Relaxed crystal structures

Zr3BeB5 (P-62m), relaxed in r2SCAN:
{"group": "P-62m", "cell": {"a": 5.627, "c": 3.519}, "sites": [["Zr", "3f", 0.6634, 0, 0], ["Be", "1b", 0, 0, 0.5], ["B", "3g", 0.3482, 0, 0.5], ["B", "2d", "1/3", "2/3", 0.5]]}

ScZr2B4N (R3m), relaxed in r2SCAN:
{"group": "R3m", "cell": {"a": 3.165, "c": 29.31}, "sites": [["Zr", "3a", 0, 0, 0], ["Zr", "3a", 0, 0, 0.1208], ["Sc", "3a", 0, 0, 0.8768], ["B", "3a", 0, 0, 0.3931], ["B", "3a", 0, 0, 0.7277], ["B", "3a", 0, 0, 0.2718], ["B", "3a", 0, 0, 0.6067], ["N", "3a", 0, 0, 0.5015]]}

Zr3BeSiB4 (P-6), relaxed in r2SCAN:
{"group": "P-6", "cell": {"a": 5.796, "c": 3.6}, "sites": [["Zr", "3j", 0.6708, 0.9909, 0], ["B", "1b", 0, 0, 0.5], ["Be", "1d", "1/3", "2/3", 0.5], ["Si", "1f", "2/3", "1/3", 0.5], ["B", "3k", 0.3089, 0.9935, 0.5]]}

Zr3GeB4 (P-6m2), relaxed in r2SCAN:
{"group": "P-6m2", "cell": {"a": 3.184, "c": 11.464}, "sites": [["Zr", "1a", 0, 0, 0], ["Zr", "2g", 0, 0, 0.3048], ["B", "2h", "1/3", "2/3", 0.1549], ["B", "2i", "2/3", "1/3", 0.1557], ["Ge", "1d", "1/3", "2/3", 0.5]]}

Zr3B4N (R-3m), relaxed in r2SCAN:
{"group": "R-3m", "cell": {"a": 3.174, "c": 29.572}, "sites": [["Zr", "3a", 0, 0, 0], ["Zr", "6c", 0, 0, 0.1194], ["B", "6c", 0, 0, 0.3925], ["B", "6c", 0, 0, 0.2722], ["N", "3b", 0, 0, 0.5]]}

Zr3BeB5 (R32), relaxed in r2SCAN:
{"group": "R32", "cell": {"a": 5.621, "c": 10.58}, "sites": [["Zr", "9e", 0.6691, 0, 0.5], ["Be", "3a", 0, 0, 0], ["B", "9d", 0.346, 0, 0], ["B", "6c", 0, 0, 0.3322]]}

Zr3AlB5 (R32), relaxed in r2SCAN:
{"group": "R32", "cell": {"a": 5.752, "c": 10.894}, "sites": [["Zr", "9e", 0.6758, 0, 0.5], ["Al", "3a", 0, 0, 0], ["B", "9d", 0.3636, 0, 0], ["B", "6c", 0, 0, 0.3319]]}

Zr3BeB3N (R3m), relaxed in r2SCAN:
{"group": "R3m", "cell": {"a": 3.268, "c": 29.011}, "sites": [["Zr", "3a", 0, 0, 0], ["Zr", "3a", 0, 0, 0.1222], ["Zr", "3a", 0, 0, 0.8794], ["Be", "3a", 0, 0, 0.3933], ["B", "3a", 0, 0, 0.7291], ["B", "3a", 0, 0, 0.273], ["B", "3a", 0, 0, 0.6077], ["N", "3a", 0, 0, 0.5]]}

Zr3BeB5 (Amm2), relaxed in r2SCAN:
{"group": "Amm2", "cell": {"a": 3.524, "b": 3.24, "c": 16.915}, "sites": [["Zr", "2a", 0, 0, 0.999], ["Zr", "2a", 0, 0, 0.3351], ["Zr", "2a", 0, 0, 0.6701], ["Be", "2b", 0.5, 0, 0.1114], ["B", "2b", 0.5, 0, 0.228], ["B", "2b", 0.5, 0, 0.445], ["B", "2b", 0.5, 0, 0.5511], ["B", "2b", 0.5, 0, 0.7815], ["B", "2b", 0.5, 0, 0.8897]]}

Zr3BeB5 (P2/m), relaxed in r2SCAN:
{"group": "P2/m", "cell": {"a": 6.495, "b": 3.523, "c": 9.747, "beta": 119.99}, "sites": [["Zr", "1a", 0, 0, 0], ["Zr", "1d", 0.5, 0, 0], ["Zr", "2m", 0.002, 0, 0.336], ["Zr", "2m", 0.5022, 0, 0.3365], ["Be", "2n", 0.333, 0.5, 0.1111], ["B", "2n", 0.8425, 0.5, 0.123], ["B", "2n", 0.3333, 0.5, 0.4462], ["B", "2n", 0.8337, 0.5, 0.4436], ["B", "2n", 0.3201, 0.5, 0.7713], ["B", "2n", 0.836, 0.5, 0.7705]]}
